Relaxed structures from a DFT study of interstitial N at the Frank partial of interstitial type in Si (Fd-3m)

They can include metastable forms and reference structures, such as a clean host or a free molecule. Learned potentials proposed many of the starting structures, and made any amorphous part.

The defect in the dipole's cell (NSi624, net moment 1 μB), relaxed in r2SCAN:
625
Lattice="20.0514 -20.3168 -0.0005 20.2121 20.3168 -0.0013 0 0 15.3992" pbc="T T T"
Si 25.359 -12.39 0.013
Si 25.376 -10.046 0.041
Si 18.657 -9.75 0.02
Si 14.121 -9.157 0.013
Si 20.906 -9.001 0.032
Si 14.138 -6.767 0.045
Si 25.565 6.792 0.036
Si 18.798 9.02 0.03
Si 25.581 9.185 0.002
Si 21.046 9.772 0.012
Si 14.321 10.052 0.046
Si 14.336 12.394 0.014
Si 27.66 -9.515 0.076
Si 27.658 -7.13 0.078
Si 20.938 -6.648 0.061
Si 29.915 -6.529 0.07
Si 23.222 -5.957 0.068
Si 16.374 -5.895 0.062
Si 29.934 -4.117 0.068
Si 23.288 -3.577 0.091
Si 16.39 -3.516 0.106
Si 25.594 -2.876 0.095
Si 11.8 -2.812 0.118
Si 18.67 -2.736 0.106
Si 25.722 -0.45 0.149
Si 21.046 2.751 0.104
Si 27.925 2.902 0.14
Si 23.325 3.533 0.092
Si 16.452 3.603 0.121
Si 23.332 5.914 0.053
Si 16.495 5.978 0.084
Si 9.775 6.56 0.117
Si 18.774 6.669 0.064
Si 12.039 7.14 0.1
Si 12.037 9.522 0.076
Si 18.727 -0.365 0.167
Si 21.009 0.378 0.153
Si 14.165 2.892 0.152
Si 9.755 4.163 0.169
Si 14.175 0.471 0.265
Si 11.914 -0.296 0.421
Si 28.03 0.419 0.429
Si 8.295 -1.337 1.48
Si 6.007 -1.135 1.611
Si 31.458 1.419 1.648
Si 33.745 -1.107 1.73
Si 5.942 1.126 1.67
Si 33.729 1.156 1.703
Si 19.758 -19.146 1.793
Si 6.385 -4.765 1.849
Si 8.503 -3.633 1.845
Si 35.85 -1.946 1.785
Si 3.831 1.956 1.762
Si 37.83 1.985 1.798
Si 22.13 16.009 1.845
Si 22.087 18.351 1.755
Si 19.941 19.16 1.785
Si 24.114 -16.062 1.879
Si 17.562 -15.99 1.867
Si 19.756 -15.199 1.874
Si 26.441 -13.251 1.937
Si 13.091 -13.186 1.895
Si 19.758 -12.868 1.909
Si 15.274 -12.219 1.908
Si 21.992 -12.14 1.921
Si 15.28 -9.863 1.936
Si 10.811 -9.566 1.906
Si 17.509 -9.01 1.948
Si 10.857 -7.189 1.896
Si 33.33 -4.73 1.896
Si 35.626 -4.246 1.876
Si 31.205 3.711 1.894
Si 6.359 4.74 1.899
Si 33.326 4.809 1.882
Si 28.841 7.233 1.913
Si 22.195 9.033 1.94
Si 28.886 9.607 1.906
Si 24.423 9.893 1.924
Si 17.705 12.153 1.917
Si 24.43 12.25 1.89
Si 19.939 12.884 1.899
Si 26.614 13.226 1.875
Si 13.251 13.261 1.933
Si 19.937 15.215 1.864
Si 28.74 -10.438 2.006
Si 22.016 -9.803 1.953
Si 24.292 -9.175 1.968
Si 30.996 -7.48 1.987
Si 24.32 -6.809 1.993
Si 17.529 -6.648 1.981
Si 26.601 -6.189 2.008
Si 12.98 -6.029 1.973
Si 19.794 -5.874 1.989
Si 26.651 -3.777 2.031
Si 12.97 -3.593 2.032
Si 19.835 -3.509 2.02
Si 22.132 -2.779 2.019
Si 15.232 -2.736 2.037
Si 17.599 2.797 2.046
Si 24.491 2.76 2.019
Si 19.887 3.53 2.023
Si 26.73 3.655 2.039
Si 19.917 5.893 1.99
Si 26.716 6.078 1.978
Si 13.107 6.204 2.027
Si 22.179 6.671 1.973
Si 15.387 6.824 2.005
Si 8.694 7.498 2.026
Si 15.409 9.187 1.972
Si 17.684 9.817 1.952
Si 10.953 10.452 1.997
Si 28.923 -3.109 2.061
Si 22.204 -0.402 2.054
Si 17.576 0.421 2.095
Si 24.51 0.357 2.066
Si 10.79 3.155 2.127
Si 13.069 3.797 2.067
Si 15.308 -0.342 2.16
Si 10.873 0.718 2.422
Si 28.862 -0.66 2.465
Si 8.823 -0.066 3.341
Si 30.886 0.093 3.456
Si 5.031 -1.924 3.561
Si 7.149 1.597 3.585
Si 20.747 -18.343 3.73
Si 32.552 -1.579 3.652
Si 2.876 -1.157 3.672
Si 36.839 -1.142 3.714
Si 2.835 1.156 3.695
Si 36.816 1.172 3.711
Si 34.666 1.946 3.655
Si 18.925 18.355 3.713
Si 20.827 -16 3.796
Si 23.045 -15.262 3.807
Si 16.471 -15.223 3.8
Si 16.434 -12.901 3.83
Si 23.078 -12.948 3.844
Si 18.647 -12.095 3.838
Si 11.957 -10.225 3.833
Si 9.708 -6.537 3.811
Si 5.181 -4.214 3.765
Si 9.727 -4.147 3.793
Si 32.255 -3.87 3.82
Si 7.442 3.882 3.82
Si 29.967 4.191 3.831
Si 34.516 4.239 3.8
Si 29.987 6.576 3.832
Si 32.126 7.728 3.822
Si 27.74 10.256 3.832
Si 21.05 12.113 3.827
Si 27.784 12.62 3.806
Si 23.262 12.924 3.811
Si 16.614 12.957 3.839
Si 23.225 15.245 3.775
Si 16.644 15.271 3.803
Si 18.859 16.012 3.785
Si 25.357 -12.391 3.863
Si 25.374 -10.048 3.891
Si 18.653 -9.755 3.87
Si 27.659 -9.519 3.927
Si 14.119 -9.16 3.863
Si 20.902 -9.006 3.881
Si 27.657 -7.136 3.93
Si 14.137 -6.769 3.894
Si 20.929 -6.655 3.911
Si 29.92 -6.552 3.929
Si 23.208 -5.966 3.92
Si 16.374 -5.896 3.91
Si 23.256 -3.589 3.949
Si 18.672 -2.736 3.948
Si 21.042 2.751 3.948
Si 23.319 3.532 3.937
Si 23.33 5.915 3.901
Si 16.494 5.977 3.932
Si 18.773 6.669 3.911
Si 25.557 6.807 3.895
Si 12.04 7.142 3.946
Si 18.798 9.019 3.878
Si 25.576 9.195 3.858
Si 12.036 9.525 3.92
Si 21.045 9.772 3.861
Si 14.321 10.054 3.893
Si 14.335 12.398 3.859
Si 29.94 -4.153 3.951
Si 16.39 -3.516 3.952
Si 25.542 -2.877 3.963
Si 11.8 -2.812 3.967
Si 18.732 -0.365 3.998
Si 21.018 0.378 3.973
Si 14.165 2.891 3.999
Si 27.895 2.854 3.97
Si 16.451 3.602 3.968
Si 9.756 4.163 4.018
Si 9.776 6.56 3.966
Si 25.536 -0.453 4.075
Si 14.174 0.47 4.111
Si 11.914 -0.296 4.269
Si 27.783 0.337 4.277
Si 8.299 -1.336 5.33
Si 6.011 -1.135 5.462
Si 5.954 1.126 5.519
Si 33.657 1.148 5.546
Si 31.368 1.343 5.458
Si 35.839 -1.945 5.64
Si 33.729 -1.113 5.592
Si 3.845 1.956 5.611
Si 22.078 18.352 5.606
Si 19.929 19.159 5.637
Si 19.72 -19.146 5.652
Si 24.116 -16.061 5.729
Si 17.555 -15.997 5.722
Si 19.751 -15.205 5.727
Si 13.08 -13.206 5.745
Si 10.857 -7.192 5.746
Si 6.386 -4.763 5.699
Si 33.333 -4.737 5.745
Si 35.626 -4.248 5.727
Si 8.504 -3.631 5.696
Si 37.777 1.976 5.662
Si 31.185 3.653 5.731
Si 6.36 4.739 5.748
Si 33.305 4.784 5.73
Si 24.428 12.255 5.742
Si 19.938 12.884 5.748
Si 26.612 13.229 5.725
Si 19.935 15.216 5.713
Si 22.128 16.01 5.695
Si 26.441 -13.252 5.787
Si 19.751 -12.874 5.76
Si 15.263 -12.231 5.757
Si 21.986 -12.146 5.771
Si 15.273 -9.873 5.785
Si 22.009 -9.81 5.803
Si 10.81 -9.571 5.757
Si 24.285 -9.184 5.818
Si 17.502 -9.018 5.798
Si 31.002 -7.499 5.84
Si 24.307 -6.821 5.842
Si 17.519 -6.657 5.831
Si 12.979 -6.03 5.823
Si 19.781 -5.883 5.839
Si 19.914 5.893 5.838
Si 26.714 6.061 5.82
Si 22.174 6.672 5.821
Si 28.841 7.216 5.767
Si 22.192 9.034 5.789
Si 15.41 9.186 5.819
Si 28.888 9.596 5.758
Si 17.684 9.817 5.801
Si 24.417 9.9 5.776
Si 10.955 10.438 5.847
Si 17.705 12.153 5.765
Si 13.253 13.254 5.783
Si 28.74 -10.443 5.855
Si 26.587 -6.204 5.857
Si 26.624 -3.797 5.878
Si 12.97 -3.594 5.881
Si 19.813 -3.519 5.872
Si 28.902 -3.156 5.91
Si 22.099 -2.788 5.875
Si 15.232 -2.737 5.885
Si 22.107 -0.411 5.921
Si 17.575 0.421 5.933
Si 24.361 0.357 5.95
Si 17.595 2.797 5.894
Si 24.461 2.754 5.873
Si 19.882 3.529 5.87
Si 26.717 3.626 5.875
Si 13.071 3.795 5.915
Si 13.108 6.201 5.873
Si 15.388 6.823 5.854
Si 8.694 7.494 5.875
Si 15.308 -0.342 6.003
Si 10.791 3.154 5.976
Si 28.827 -0.716 6.224
Si 10.878 0.717 6.272
Si 8.829 -0.067 7.192
Si 30.812 0.05 7.32
Si 5.032 -1.924 7.409
Si 7.155 1.595 7.437
Si 32.516 -1.592 7.505
Si 2.876 -1.158 7.519
Si 2.842 1.154 7.534
Si 34.554 1.918 7.535
Si 20.756 -18.344 7.564
Si 20.828 -16.002 7.645
Si 16.453 -15.237 7.65
Si 5.181 -4.213 7.615
Si 9.729 -4.147 7.642
Si 36.822 -1.145 7.572
Si 36.735 1.167 7.575
Si 23.224 15.246 7.625
Si 18.858 16.012 7.635
Si 18.913 18.357 7.567
Si 23.045 -15.264 7.657
Si 23.076 -12.951 7.693
Si 16.422 -12.913 7.68
Si 25.355 -12.396 7.712
Si 18.636 -12.105 7.688
Si 11.956 -10.233 7.682
Si 25.37 -10.054 7.74
Si 18.645 -9.763 7.72
Si 14.116 -9.165 7.713
Si 20.893 -9.015 7.731
Si 14.134 -6.773 7.744
Si 9.708 -6.537 7.66
Si 32.25 -3.887 7.669
Si 7.443 3.881 7.67
Si 29.966 4.147 7.679
Si 34.493 4.22 7.652
Si 29.993 6.545 7.682
Si 25.553 6.802 7.736
Si 32.121 7.719 7.671
Si 18.797 9.018 7.729
Si 25.576 9.192 7.702
Si 21.045 9.771 7.712
Si 14.324 10.049 7.741
Si 27.738 10.257 7.678
Si 21.049 12.112 7.677
Si 14.34 12.392 7.707
Si 27.784 12.62 7.654
Si 23.26 12.925 7.663
Si 16.616 12.956 7.688
Si 16.645 15.271 7.653
Si 27.655 -9.529 7.775
Si 27.651 -7.149 7.777
Si 20.917 -6.664 7.761
Si 29.917 -6.579 7.775
Si 23.195 -5.978 7.769
Si 16.368 -5.9 7.76
Si 29.936 -4.186 7.79
Si 23.234 -3.602 7.797
Si 16.381 -3.521 7.804
Si 25.516 -2.894 7.807
Si 11.803 -2.811 7.817
Si 18.657 -2.74 7.802
Si 20.954 0.379 7.835
Si 21.026 2.752 7.8
Si 27.878 2.824 7.799
Si 23.301 3.539 7.787
Si 16.453 3.601 7.82
Si 23.322 5.919 7.751
Si 16.495 5.977 7.782
Si 9.777 6.557 7.815
Si 18.773 6.667 7.763
Si 12.043 7.13 7.793
Si 12.042 9.507 7.764
Si 25.464 -0.473 7.891
Si 18.692 -0.368 7.856
Si 14.166 2.892 7.85
Si 9.757 4.162 7.867
Si 27.704 0.296 8.002
Si 14.182 0.471 7.962
Si 11.919 -0.296 8.119
Si 8.3 -1.338 9.179
Si 6.012 -1.135 9.31
Si 5.953 1.126 9.367
Si 31.186 1.238 9.425
Si 19.735 -19.148 9.48
Si 6.386 -4.764 9.548
Si 8.505 -3.632 9.545
Si 35.808 -1.941 9.494
Si 33.685 -1.123 9.454
Si 33.523 1.133 9.451
Si 3.843 1.954 9.457
Si 37.798 1.976 9.477
Si 22.128 16.009 9.545
Si 22.08 18.351 9.454
Si 19.931 19.158 9.483
Si 24.115 -16.063 9.578
Si 17.555 -15.999 9.566
Si 19.75 -15.206 9.573
Si 26.439 -13.256 9.636
Si 13.07 -13.219 9.595
Si 19.75 -12.875 9.608
Si 15.255 -12.238 9.607
Si 21.985 -12.149 9.62
Si 15.269 -9.879 9.635
Si 10.808 -9.571 9.603
Si 17.498 -9.022 9.648
Si 10.856 -7.192 9.595
Si 33.338 -4.748 9.592
Si 35.626 -4.248 9.574
Si 31.167 3.592 9.593
Si 6.359 4.737 9.598
Si 33.282 4.766 9.579
Si 28.838 7.215 9.604
Si 22.193 9.033 9.641
Si 28.887 9.595 9.6
Si 24.42 9.894 9.626
Si 17.705 12.152 9.616
Si 24.429 12.251 9.591
Si 19.938 12.884 9.599
Si 13.256 13.244 9.63
Si 26.613 13.228 9.573
Si 19.935 15.215 9.563
Si 28.739 -10.451 9.704
Si 22.006 -9.814 9.652
Si 24.281 -9.191 9.667
Si 31.011 -7.539 9.67
Si 24.3 -6.829 9.69
Si 17.515 -6.66 9.681
Si 26.58 -6.219 9.703
Si 12.979 -6.03 9.673
Si 19.776 -5.887 9.69
Si 26.611 -3.812 9.717
Si 12.969 -3.594 9.733
Si 19.806 -3.524 9.722
Si 28.893 -3.188 9.724
Si 22.089 -2.793 9.724
Si 15.23 -2.737 9.739
Si 17.595 2.797 9.749
Si 24.449 2.752 9.714
Si 19.882 3.529 9.728
Si 26.707 3.625 9.705
Si 19.914 5.893 9.692
Si 26.71 6.059 9.659
Si 13.108 6.203 9.727
Si 22.176 6.671 9.676
Si 15.388 6.823 9.705
Si 8.692 7.489 9.725
Si 15.41 9.186 9.671
Si 17.684 9.816 9.651
Si 10.96 10.412 9.688
Si 22.073 -0.415 9.759
Si 17.573 0.421 9.803
Si 24.311 0.354 9.77
Si 10.791 3.154 9.827
Si 13.071 3.796 9.767
Si 28.745 -0.735 9.905
Si 15.307 -0.341 9.864
Si 10.878 0.717 10.122
Si 8.828 -0.067 11.041
Si 5.033 -1.925 11.257
Si 7.153 1.596 11.287
Si 34.63 1.936 11.326
Si 20.753 -18.344 11.406
Si 32.529 -1.612 11.398
Si 2.878 -1.157 11.366
Si 36.821 -1.146 11.415
Si 2.84 1.155 11.381
Si 36.789 1.168 11.389
Si 18.912 18.355 11.411
Si 20.827 -16.002 11.493
Si 23.044 -15.266 11.506
Si 16.461 -15.23 11.495
Si 23.074 -12.953 11.542
Si 16.428 -12.907 11.526
Si 18.641 -12.101 11.536
Si 11.955 -10.229 11.53
Si 9.708 -6.538 11.509
Si 5.181 -4.214 11.464
Si 9.728 -4.148 11.493
Si 32.263 -3.907 11.518
Si 30.72 -0.094 11.457
Si 7.443 3.881 11.52
Si 29.956 4.168 11.519
Si 34.503 4.23 11.489
Si 29.983 6.561 11.523
Si 32.119 7.724 11.519
Si 27.74 10.254 11.524
Si 21.05 12.112 11.527
Si 27.784 12.618 11.502
Si 23.261 12.923 11.512
Si 16.614 12.956 11.538
Si 23.225 15.244 11.474
Si 16.644 15.27 11.502
Si 18.858 16.011 11.484
Si 25.354 -12.4 11.562
Si 25.368 -10.058 11.59
Si 18.647 -9.761 11.569
Si 27.651 -9.536 11.624
Si 14.117 -9.163 11.562
Si 20.895 -9.014 11.581
Si 27.651 -7.159 11.622
Si 14.136 -6.771 11.594
Si 20.918 -6.664 11.61
Si 29.928 -6.634 11.591
Si 23.195 -5.98 11.618
Si 16.371 -5.898 11.612
Si 29.959 -4.272 11.568
Si 23.234 -3.605 11.643
Si 25.514 -2.902 11.645
Si 27.867 2.837 11.627
Si 23.317 3.533 11.645
Si 23.329 5.914 11.603
Si 16.494 5.978 11.634
Si 18.773 6.668 11.615
Si 25.562 6.793 11.587
Si 12.041 7.137 11.65
Si 18.797 9.019 11.58
Si 25.58 9.185 11.552
Si 12.039 9.518 11.625
Si 21.045 9.771 11.563
Si 14.322 10.051 11.594
Si 14.337 12.394 11.561
Si 16.386 -3.518 11.657
Si 11.801 -2.811 11.668
Si 18.665 -2.738 11.657
Si 25.408 -0.481 11.688
Si 18.717 -0.366 11.721
Si 27.602 0.315 11.687
Si 20.994 0.378 11.71
Si 21.039 2.751 11.656
Si 14.165 2.892 11.703
Si 16.452 3.602 11.673
Si 9.757 4.162 11.718
Si 9.776 6.559 11.666
Si 14.176 0.471 11.817
Si 11.915 -0.295 11.972
Si 8.298 -1.337 13.03
Si 29.042 -0.853 13.119
Si 6.01 -1.135 13.159
Si 5.95 1.126 13.216
Si 31.499 1.415 13.212
Si 19.741 -19.146 13.327
Si 33.728 -1.118 13.318
Si 33.754 1.146 13.276
Si 3.84 1.956 13.306
Si 37.806 1.981 13.321
Si 22.083 18.351 13.3
Si 19.935 19.159 13.326
Si 24.115 -16.062 13.428
Si 17.558 -15.994 13.414
Si 19.753 -15.203 13.422
Si 13.087 -13.189 13.442
Si 10.857 -7.191 13.444
Si 6.385 -4.764 13.397
Si 35.629 -4.252 13.428
Si 8.504 -3.632 13.395
Si 28.948 -3.251 13.447
Si 35.838 -1.95 13.352
Si 31.193 3.7 13.434
Si 6.36 4.739 13.449
Si 33.313 4.806 13.421
Si 24.43 12.25 13.44
Si 19.938 12.884 13.448
Si 26.613 13.227 13.422
Si 19.936 15.215 13.412
Si 22.129 16.009 13.394
Si 26.441 -13.253 13.487
Si 19.754 -12.872 13.457
Si 15.27 -12.221 13.456
Si 21.988 -12.145 13.47
Si 15.277 -9.866 13.484
Si 22.011 -9.809 13.503
Si 10.81 -9.569 13.453
Si 24.286 -9.185 13.516
Si 17.506 -9.013 13.498
Si 31 -7.498 13.544
Si 24.311 -6.822 13.537
Si 17.524 -6.652 13.532
Si 26.592 -6.209 13.547
Si 12.979 -6.029 13.523
Si 19.788 -5.878 13.541
Si 33.336 -4.744 13.452
Si 26.645 -3.803 13.548
Si 19.917 5.893 13.542
Si 26.724 6.05 13.512
Si 22.179 6.67 13.525
Si 28.841 7.222 13.455
Si 22.195 9.033 13.49
Si 15.409 9.187 13.522
Si 28.887 9.599 13.45
Si 17.684 9.818 13.502
Si 24.422 9.893 13.474
Si 17.704 12.153 13.466
Si 13.253 13.249 13.488
Si 28.739 -10.443 13.556
Si 12.97 -3.593 13.583
Si 19.825 -3.514 13.576
Si 22.116 -2.784 13.58
Si 15.231 -2.736 13.589
Si 22.157 -0.407 13.639
Si 17.598 2.798 13.599
Si 24.484 2.752 13.572
Si 19.887 3.529 13.578
Si 26.743 3.611 13.576
Si 13.069 3.797 13.618
Si 13.107 6.204 13.579
Si 15.387 6.824 13.556
Si 8.693 7.494 13.576
Si 10.955 10.44 13.552
Si 15.309 -0.341 13.714
Si 17.577 0.421 13.654
Si 24.437 0.354 13.666
Si 10.79 3.155 13.678
Si 10.873 0.718 13.973
N 29.232 -0.215 14.732
Si 8.822 -0.066 14.892
Si 5.031 -1.925 15.107
Si 30.902 0.212 15.101
Si 7.145 1.596 15.138
Si 32.5 -1.563 15.231
Si 2.875 -1.157 15.216
Si 2.839 1.156 15.232
Si 34.707 1.956 15.206
Si 20.752 -18.342 15.258
Si 20.829 -15.999 15.343
Si 16.47 -15.219 15.345
Si 5.181 -4.214 15.313
Si 9.727 -4.147 15.342
Si 36.854 -1.142 15.263
Si 36.847 1.173 15.261
Si 34.513 4.246 15.341
Si 23.225 15.244 15.323
Si 18.861 16.011 15.335
Si 18.936 18.353 15.262
Si 23.046 -15.262 15.356
Si 16.437 -12.897 15.377
Si 23.079 -12.948 15.392
Si 18.65 -12.092 15.387
Si 11.959 -10.219 15.382
Si 9.708 -6.537 15.36
Si 32.254 -3.865 15.367
Si 7.441 3.881 15.37
Si 29.984 4.216 15.383
Si 29.994 6.592 15.38
Si 32.131 7.737 15.37
Si 27.741 10.255 15.376
Si 21.05 12.112 15.376
Si 27.784 12.619 15.353
Si 23.262 12.923 15.361
Si 16.615 12.956 15.389
Si 16.646 15.269 15.355
